Relaxed point defects in GaGe2Sb (I-42d)

Each is one defect in a periodic cell, named by the atoms that it adds and removes. Nearby atoms may have rearranged, and its site needn't be the most stable one. Unless it was free, the lattice is the bulk crystal's, which may come from another functional.

One interstitial C atom (CGa16Ge32Sb16), relaxed in r2SCAN+rVV10 with the lattice free:
65
Lattice="-11.7488 0.0389 0 0.0389 -11.764 0 0 0 12.0236" pbc="T T T"
Sb -8.779 -8.835 0.034
Sb -2.915 -8.796 0.034
Ga -5.834 -5.885 0.038
Ga -5.899 0.018 0.038
Ge -10.312 -4.497 1.23
Ge -1.421 -1.37 1.23
Ge -10.434 -10.301 1.519
Ge -4.54 -10.297 1.53
Ge -7.154 -7.334 1.53
Ge -1.26 -7.33 1.519
Ge -4.524 -4.419 1.526
Ge -7.209 -1.448 1.526
Ga 0.008 -2.953 2.304
Ga -5.847 -8.816 3.015
Ga 0.027 -8.835 2.992
Sb -8.816 -5.839 3.004
Ga -5.866 -2.933 2.969
Sb -2.917 -0.028 3.004
Sb -2.761 -5.725 3.06
Sb -8.972 -0.142 3.06
C 0.008 -2.953 4.182
Ge -7.378 -10.169 4.47
Ge -1.437 -10.12 4.504
Ge -10.257 -7.511 4.504
Ge -4.316 -7.462 4.47
Ge -7.307 -4.219 4.499
Ge -4.425 -1.648 4.499
Ge -1.332 -4.038 4.877
Ge -10.401 -1.829 4.877
Ga -8.773 -8.811 5.989
Ga -2.921 -8.82 5.989
Sb -5.845 -5.882 5.987
Sb -5.888 0.015 5.987
Sb 0.008 -11.7 6.097
Sb -11.702 -5.931 6.097
Ga -8.699 -3.03 6.135
Ga -3.034 -2.837 6.135
Ge -4.21 -10.279 7.497
Ge -10.068 -10.223 7.537
Ge -7.484 -7.352 7.497
Ge -1.626 -7.408 7.537
Ge -4.241 -4.427 7.532
Ge -7.492 -1.44 7.532
Ge -10.068 -4.465 7.587
Ge -1.665 -1.402 7.587
Ga -8.763 -11.716 9.003
Sb -5.847 -8.816 9.016
Sb 0.027 -8.835 9.019
Ga -2.931 -5.915 9.003
Sb 0.008 -2.953 8.992
Sb -5.866 -2.934 9.008
Ga -2.949 -11.721 9.06
Ga -8.745 -5.91 9.06
Ge -7.303 -10.456 10.534
Ge -1.465 -10.415 10.513
Ge -10.229 -7.217 10.513
Ge -4.391 -7.175 10.534
Ge -7.261 -4.596 10.512
Ge -1.457 -4.608 10.472
Ge -10.275 -1.259 10.472
Ge -4.472 -1.271 10.512
Ga -11.689 -11.649 11.917
Ga -0.005 -5.982 11.917
Sb -3.004 -2.969 11.907
Sb -8.729 -2.898 11.906
